Relaxed surfaces of Ni3SbAs (Amm2)

Miller indices refer to the conventional cell with roughly a = 5.3 Å, b = 3.7 Å, c = 7.2 Å. A slab's termination, or an adsorbate's site, needn't be the most stable one. Unless it was free, the lattice is the bulk crystal's, which may come from another functional.

A (211) slab (5 As, 15 Ni and 5 Sb atoms), relaxed in RPBE with the first 8 atoms held:
25
Lattice="4.2048 0 0 -0.8886 8.5922 0 0 0 23.3279" pbc="T T F"
Sb 0.387 1.608 9.875
Ni 2.098 5.884 9.892
As 2.544 4.089 11.337
Ni 2.489 1.614 11.543
Ni -0.057 5.966 11.613
Ni 0.44 3.278 11.99
Sb 2.045 7.595 11.974
As 0.886 1.483 13.436
As 2.743 0.665 6.908
Ni -0.261 2.56 7.644
Sb 1.961 4.264 7.664
Ni 1.981 6.965 7.664
Ni 0.646 0.091 7.784
As -0.051 6.659 8.907
Ni -0.041 4.276 9.504
Ni 2.543 0.037 9.556
Ni -0.109 7.699 13.485
Ni 2.566 3.269 13.661
Sb 0.645 5.04 14.027
Ni 2.981 0.595 14.281
Ni 2.826 5.332 15.374
Ni 0.889 7.024 15.636
Ni 0.864 1.07 15.717
Sb 2.948 2.623 16.169
As 2.977 7.656 16.155

A (211) slab (5 As, 15 Ni and 5 Sb atoms), relaxed in RPBE with the first 13 atoms held:
25
Lattice="4.2048 0 0 -0.8886 8.5922 0 0 0 23.3279" pbc="T T F"
As 2.743 0.665 5.658
Ni -0.261 2.56 6.394
Sb 1.961 4.264 6.414
Ni 1.981 6.965 6.414
Ni 0.646 0.091 6.534
As -0.051 6.659 7.657
Ni 2.543 0.037 8.306
Ni -0.041 4.276 8.254
Sb 0.387 1.608 8.625
Ni 2.098 5.884 8.642
As 2.544 4.089 10.087
Ni 2.489 1.614 10.293
Ni -0.057 5.966 10.363
Ni 0.453 3.279 10.712
Sb 1.929 7.621 10.692
As 0.691 1.497 12.223
Ni -0.259 7.71 12.223
Ni 2.541 3.214 12.404
Sb 0.574 5.023 12.762
Ni 2.804 0.569 13.064
Ni 2.739 5.318 14.099
Ni 0.778 7.018 14.351
Ni 0.704 1.068 14.494
Sb 2.803 2.626 14.934
As 2.866 7.624 14.913

A (211) slab (5 As, 15 Ni and 5 Sb atoms), relaxed in RPBE with the first 12 atoms held:
25
Lattice="4.2048 0 0 -0.8886 8.5922 0 0 0 23.3279" pbc="T T F"
Sb 2.948 2.623 5.909
As 2.977 7.656 5.923
Ni 0.864 1.07 6.361
Ni 0.889 7.024 6.442
Ni 2.826 5.332 6.704
Ni 2.981 0.595 7.797
Sb 0.645 5.04 8.051
Ni 2.566 3.269 8.416
As 0.886 1.483 8.642
Ni -0.109 7.699 8.593
Ni 0.44 3.278 10.087
Sb 2.045 7.595 10.104
Ni 2.565 1.615 10.437
Ni -0.043 5.946 10.502
As 2.57 4.066 10.747
Sb 0.556 1.597 12.15
Ni 2.026 5.803 12.125
Ni 2.709 0.111 12.521
Ni -0.063 4.232 12.585
As -0.096 6.586 13.128
Ni 0.702 0.024 14.221
Ni 1.972 6.917 14.333
Ni -0.248 2.471 14.366
Sb 1.972 4.198 14.405
As 2.792 0.589 15.132

A (211) slab with H added as an adsorbate (10 As, 1 H, 30 Ni and 10 Sb atoms), relaxed in RPBE with the first 24 atoms held:
51
Lattice="8.4096 0 0 -0.8886 8.5922 0 0 0 23.3279" pbc="T T F"
Sb 2.948 2.623 5.909
Sb 7.153 2.623 5.909
As 2.977 7.656 5.923
As 7.182 7.656 5.923
Ni 0.864 1.07 6.361
Ni 5.069 1.07 6.361
Ni 0.889 7.024 6.442
Ni 5.093 7.024 6.442
Ni 2.826 5.332 6.704
Ni 7.031 5.332 6.704
Ni 2.981 0.595 7.797
Ni 7.186 0.595 7.797
Sb 0.645 5.04 8.051
Sb 4.85 5.04 8.051
Ni 2.566 3.269 8.416
Ni 6.77 3.269 8.416
As 0.886 1.483 8.642
As 5.091 1.483 8.642
Ni -0.109 7.699 8.593
Ni 4.096 7.699 8.593
Ni 0.44 3.278 10.087
Ni 4.645 3.278 10.087
Sb 2.045 7.595 10.104
Sb 6.25 7.595 10.104
Ni 2.547 1.578 10.412
Ni 6.8 1.604 10.43
Ni -0.05 5.893 10.434
Ni 4.137 5.93 10.483
As 2.574 4.03 10.772
As 6.782 4.054 10.811
Sb 4.802 1.623 12.112
Ni 1.937 5.774 12.103
Ni 6.296 5.901 12.059
Sb 0.543 1.571 12.225
Ni 6.915 0.041 12.512
Ni 2.741 0.254 12.613
Ni 4.235 4.338 12.574
Ni 0.007 4.046 12.698
As 4.094 6.702 12.99
As -0.137 6.417 13.278
Ni 6.72 2.293 13.886
H 7.717 3.546 14.095
Ni -0.235 8.512 14.223
Ni 4.954 0.072 14.258
Ni 3.942 2.457 14.338
Ni 6.094 6.847 14.344
Ni 2.019 6.95 14.282
Sb 2.151 4.294 14.364
Sb 5.577 4.362 14.893
As 2.758 0.572 15.121
As 7.032 0.419 15.305

A (211) slab with H added as an adsorbate (10 As, 1 H, 30 Ni and 10 Sb atoms), relaxed in RPBE with the first 24 atoms held:
51
Lattice="8.4096 0 0 -0.8886 8.5922 0 0 0 23.3279" pbc="T T F"
Sb 2.948 2.623 5.909
Sb 7.153 2.623 5.909
As 2.977 7.656 5.923
As 7.182 7.656 5.923
Ni 0.864 1.07 6.361
Ni 5.069 1.07 6.361
Ni 0.889 7.024 6.442
Ni 5.093 7.024 6.442
Ni 2.826 5.332 6.704
Ni 7.031 5.332 6.704
Ni 2.981 0.595 7.797
Ni 7.186 0.595 7.797
Sb 0.645 5.04 8.051
Sb 4.85 5.04 8.051
Ni 2.566 3.269 8.416
Ni 6.77 3.269 8.416
As 0.886 1.483 8.642
As 5.091 1.483 8.642
Ni -0.109 7.699 8.593
Ni 4.096 7.699 8.593
Ni 0.44 3.278 10.087
Ni 4.645 3.278 10.087
Sb 2.045 7.595 10.104
Sb 6.25 7.595 10.104
Ni 6.753 1.618 10.44
Ni 2.543 1.616 10.463
Ni -0.046 5.932 10.48
Ni 4.176 5.94 10.496
As 2.57 4.07 10.754
As 6.778 4.06 10.762
Sb 0.516 1.583 12.148
Ni 2.035 5.842 12.101
Ni 6.247 5.814 12.121
Sb 4.729 1.596 12.154
Ni 2.688 0.062 12.534
Ni 6.88 0.077 12.497
Ni -0.039 4.272 12.603
Ni 4.12 4.26 12.621
As -0.073 6.633 13.106
As 4.133 6.62 13.092
Ni 4.919 0.035 14.225
Ni 0.699 0.059 14.235
Ni 6.201 6.94 14.331
Ni 4.071 2.483 14.416
Ni 8.139 2.492 14.373
Sb 1.994 4.106 14.371
Sb 6.193 4.239 14.42
Ni 2.008 6.878 14.388
As 2.809 0.596 15.12
As 6.998 0.599 15.161
H 1.982 5.798 15.534

A (211) slab (10 As, 30 Ni and 10 Sb atoms), relaxed in RPBE with the first 24 atoms held:
50
Lattice="8.4096 0 0 -0.8886 8.5922 0 0 0 23.3279" pbc="T T F"
Sb 2.948 2.623 5.909
Sb 7.153 2.623 5.909
As 2.977 7.656 5.923
As 7.182 7.656 5.923
Ni 0.864 1.07 6.361
Ni 5.069 1.07 6.361
Ni 0.889 7.024 6.442
Ni 5.093 7.024 6.442
Ni 2.826 5.332 6.704
Ni 7.031 5.332 6.704
Ni 2.981 0.595 7.797
Ni 7.186 0.595 7.797
Sb 0.645 5.04 8.051
Sb 4.85 5.04 8.051
Ni 2.566 3.269 8.416
Ni 6.77 3.269 8.416
As 0.886 1.483 8.642
As 5.091 1.483 8.642
Ni -0.109 7.699 8.593
Ni 4.096 7.699 8.593
Ni 0.44 3.278 10.087
Ni 4.645 3.278 10.087
Sb 2.045 7.595 10.104
Sb 6.25 7.595 10.104
Ni 2.534 1.585 10.424
Ni 6.801 1.637 10.476
Ni -0.064 5.928 10.459
Ni 4.136 5.949 10.508
As 2.578 4.017 10.759
As 6.786 4.071 10.77
Ni 1.9 5.719 12.107
Ni 6.268 5.819 12.121
Sb 4.81 1.632 12.154
Sb 0.475 1.669 12.297
Ni 5.98 8.519 12.44
Ni 2.679 0.338 12.632
Ni 4.14 4.36 12.588
Ni -0.194 4.122 12.839
As 4.12 6.716 13.025
As -0.095 6.602 13.103
Ni 6.858 1.97 13.953
Ni 2.054 7.002 14.229
Ni 0.608 0.005 14.272
Ni 4.995 0.088 14.327
Sb 2.101 4.304 14.35
Ni 4.016 2.513 14.359
Ni 6.164 6.889 14.361
Sb 6.02 4.293 14.539
As 2.771 0.624 15.104
As 7.029 0.291 15.558

A (211) slab with O added as an adsorbate (10 As, 30 Ni, 1 O and 10 Sb atoms), relaxed in RPBE with the first 24 atoms held:
51
Lattice="8.4096 0 0 -0.8886 8.5922 0 0 0 23.3279" pbc="T T F"
Sb 2.948 2.623 5.909
Sb 7.153 2.623 5.909
As 2.977 7.656 5.923
As 7.182 7.656 5.923
Ni 0.864 1.07 6.361
Ni 5.069 1.07 6.361
Ni 0.889 7.024 6.442
Ni 5.093 7.024 6.442
Ni 2.826 5.332 6.704
Ni 7.031 5.332 6.704
Ni 2.981 0.595 7.797
Ni 7.186 0.595 7.797
Sb 0.645 5.04 8.051
Sb 4.85 5.04 8.051
Ni 2.566 3.269 8.416
Ni 6.77 3.269 8.416
As 0.886 1.483 8.642
As 5.091 1.483 8.642
Ni -0.109 7.699 8.593
Ni 4.096 7.699 8.593
Ni 0.44 3.278 10.087
Ni 4.645 3.278 10.087
Sb 2.045 7.595 10.104
Sb 6.25 7.595 10.104
Ni 6.757 1.614 10.422
Ni 2.545 1.623 10.486
Ni 0.009 5.935 10.511
Ni 4.136 5.955 10.526
As 2.563 4.098 10.754
As 6.773 4.067 10.764
Sb 0.495 1.556 12.112
Sb 4.727 1.591 12.135
Ni 6.257 5.864 12.083
Ni 2.046 5.809 12.24
Ni 2.68 0.024 12.543
Ni 6.859 0.074 12.493
Ni 4.185 4.24 12.577
Ni -0.079 4.269 12.61
As -0.082 6.634 13.132
As 4.163 6.605 13.108
Ni 4.892 0.042 14.199
Ni 0.681 0.086 14.231
Ni 8.113 2.466 14.337
Sb 1.986 3.936 14.297
Ni 6.208 6.93 14.339
Ni 4.097 2.494 14.404
Sb 6.193 4.251 14.428
Ni 1.948 7.012 14.499
As 2.783 0.688 15.134
As 6.966 0.594 15.151
O 1.99 5.464 15.53

A (211) slab with O added as an adsorbate (10 As, 30 Ni, 1 O and 10 Sb atoms), relaxed in RPBE with the first 24 atoms held:
51
Lattice="8.4096 0 0 -0.8886 8.5922 0 0 0 23.3279" pbc="T T F"
Sb 2.948 2.623 5.909
Sb 7.153 2.623 5.909
As 2.977 7.656 5.923
As 7.182 7.656 5.923
Ni 0.864 1.07 6.361
Ni 5.069 1.07 6.361
Ni 0.889 7.024 6.442
Ni 5.093 7.024 6.442
Ni 2.826 5.332 6.704
Ni 7.031 5.332 6.704
Ni 2.981 0.595 7.797
Ni 7.186 0.595 7.797
Sb 0.645 5.04 8.051
Sb 4.85 5.04 8.051
Ni 2.566 3.269 8.416
Ni 6.77 3.269 8.416
As 0.886 1.483 8.642
As 5.091 1.483 8.642
Ni -0.109 7.699 8.593
Ni 4.096 7.699 8.593
Ni 0.44 3.278 10.087
Ni 4.645 3.278 10.087
Sb 2.045 7.595 10.104
Sb 6.25 7.595 10.104
Ni 2.583 1.596 10.415
Ni 6.76 1.58 10.428
Ni 4.157 5.939 10.483
Ni -0.022 5.952 10.53
As 6.783 4.058 10.745
As 2.564 4.047 10.773
Sb 0.55 1.53 12.087
Ni 2.03 5.806 12.122
Ni 6.261 5.818 12.079
Sb 4.758 1.626 12.157
Ni 2.702 0.154 12.533
Ni 6.902 0.169 12.605
Ni 4.142 4.277 12.585
Ni -0.168 4.14 12.657
As 4.143 6.677 12.979
As -0.057 6.567 13.089
Ni 4.879 0.011 14.227
Ni -0.203 8.566 14.215
Ni 7.922 2.248 14.292
Ni 6.182 6.846 14.3
Ni 1.993 6.964 14.315
Ni 4.016 2.478 14.415
O 0.593 3.806 14.445
Sb 6.051 4.198 14.424
Sb 2.49 4.479 14.762
As 2.768 0.616 15.124
As 6.951 0.403 15.26

A (211) slab with O added as an adsorbate (10 As, 30 Ni, 1 O and 10 Sb atoms), relaxed in RPBE with the first 24 atoms held:
51
Lattice="8.4096 0 0 -0.8886 8.5922 0 0 0 23.3279" pbc="T T F"
Sb 2.948 2.623 5.909
Sb 7.153 2.623 5.909
As 2.977 7.656 5.923
As 7.182 7.656 5.923
Ni 0.864 1.07 6.361
Ni 5.069 1.07 6.361
Ni 0.889 7.024 6.442
Ni 5.093 7.024 6.442
Ni 2.826 5.332 6.704
Ni 7.031 5.332 6.704
Ni 2.981 0.595 7.797
Ni 7.186 0.595 7.797
Sb 0.645 5.04 8.051
Sb 4.85 5.04 8.051
Ni 2.566 3.269 8.416
Ni 6.77 3.269 8.416
As 0.886 1.483 8.642
As 5.091 1.483 8.642
Ni -0.109 7.699 8.593
Ni 4.096 7.699 8.593
Ni 0.44 3.278 10.087
Ni 4.645 3.278 10.087
Sb 2.045 7.595 10.104
Sb 6.25 7.595 10.104
Ni 2.495 1.605 10.488
Ni 6.764 1.636 10.459
Ni -0.007 5.912 10.472
Ni 4.139 5.95 10.515
As 2.566 4.075 10.765
As 6.783 4.076 10.786
Sb 4.728 1.603 12.131
Ni 6.318 5.866 12.107
Sb 0.409 1.623 12.236
Ni 1.988 5.82 12.2
Ni 5.901 8.527 12.419
Ni 2.615 0.149 12.607
Ni 4.203 4.344 12.574
Ni -0.171 4.139 12.81
As 4.169 6.718 13.033
As -0.065 6.651 13.15
Ni 6.819 1.988 13.941
Sb 2.099 4.053 14.239
Ni 0.573 0.101 14.281
Ni 4.988 0.097 14.315
Ni 4.15 2.522 14.396
Ni 6.198 6.938 14.36
Ni 2.036 7.064 14.444
Sb 6.08 4.344 14.538
As 2.756 0.721 15.071
O 2.171 5.546 15.515
As 7.002 0.336 15.57

A (211) slab with O added as an adsorbate (10 As, 30 Ni, 1 O and 10 Sb atoms), relaxed in RPBE with the first 24 atoms held:
51
Lattice="8.4096 0 0 -0.8886 8.5922 0 0 0 23.3279" pbc="T T F"
Sb 2.948 2.623 5.909
Sb 7.153 2.623 5.909
As 2.977 7.656 5.923
As 7.182 7.656 5.923
Ni 0.864 1.07 6.361
Ni 5.069 1.07 6.361
Ni 0.889 7.024 6.442
Ni 5.093 7.024 6.442
Ni 2.826 5.332 6.704
Ni 7.031 5.332 6.704
Ni 2.981 0.595 7.797
Ni 7.186 0.595 7.797
Sb 0.645 5.04 8.051
Sb 4.85 5.04 8.051
Ni 2.566 3.269 8.416
Ni 6.77 3.269 8.416
As 0.886 1.483 8.642
As 5.091 1.483 8.642
Ni -0.109 7.699 8.593
Ni 4.096 7.699 8.593
Ni 0.44 3.278 10.087
Ni 4.645 3.278 10.087
Sb 2.045 7.595 10.104
Sb 6.25 7.595 10.104
Ni 2.514 1.578 10.457
Ni 6.793 1.624 10.466
Ni -0.039 5.928 10.469
Ni 4.152 5.932 10.47
As 2.572 4.029 10.771
As 6.786 4.062 10.775
Ni 1.972 5.793 12.116
Ni 6.289 5.839 12.091
Sb 4.775 1.629 12.152
Sb 0.423 1.673 12.276
Ni 5.841 8.521 12.454
Ni 4.172 4.364 12.578
Ni 2.65 0.36 12.724
Ni -0.189 4.139 12.843
As 4.17 6.735 12.965
As -0.063 6.604 13.074
Ni 6.837 1.95 13.983
Ni 0.547 0.015 14.22
Sb 2.122 4.321 14.32
Ni 2.075 6.955 14.271
Ni 5.003 0.053 14.43
Ni 4.026 2.52 14.358
Ni 6.211 6.863 14.352
Sb 6.027 4.283 14.544
As 2.531 0.89 15.156
As 7.059 0.253 15.591
O 2.703 8.057 15.719

A (211) slab with O added as an adsorbate (10 As, 30 Ni, 1 O and 10 Sb atoms), relaxed in RPBE with the first 24 atoms held:
51
Lattice="8.4096 0 0 -0.8886 8.5922 0 0 0 23.3279" pbc="T T F"
Sb 2.948 2.623 5.909
Sb 7.153 2.623 5.909
As 2.977 7.656 5.923
As 7.182 7.656 5.923
Ni 0.864 1.07 6.361
Ni 5.069 1.07 6.361
Ni 0.889 7.024 6.442
Ni 5.093 7.024 6.442
Ni 2.826 5.332 6.704
Ni 7.031 5.332 6.704
Ni 2.981 0.595 7.797
Ni 7.186 0.595 7.797
Sb 0.645 5.04 8.051
Sb 4.85 5.04 8.051
Ni 2.566 3.269 8.416
Ni 6.77 3.269 8.416
As 0.886 1.483 8.642
As 5.091 1.483 8.642
Ni -0.109 7.699 8.593
Ni 4.096 7.699 8.593
Ni 0.44 3.278 10.087
Ni 4.645 3.278 10.087
Sb 2.045 7.595 10.104
Sb 6.25 7.595 10.104
Ni 2.537 1.575 10.421
Ni 6.788 1.639 10.479
Ni -0.048 5.91 10.456
Ni 4.129 5.916 10.467
As 2.58 4.006 10.79
As 6.775 4.07 10.79
Ni 1.951 5.77 12.097
Ni 6.283 5.888 12.055
Sb 0.508 1.586 12.244
Sb 4.776 1.623 12.158
Ni 5.956 8.565 12.44
Ni 2.692 0.215 12.592
Ni 4.231 4.363 12.604
Ni -0.06 4.1 12.753
As 4.086 6.721 12.988
As -0.115 6.554 13.151
Ni 6.8 1.921 14.061
Ni 4.973 0.046 14.34
Sb 2.158 4.261 14.314
Ni 6.102 6.895 14.306
Ni 2.01 6.951 14.281
Ni -0.292 8.576 14.268
Ni 4.078 2.484 14.404
O 7.454 3.653 14.439
Sb 5.624 4.484 14.93
As 2.758 0.6 15.088
As 7.003 0.229 15.589
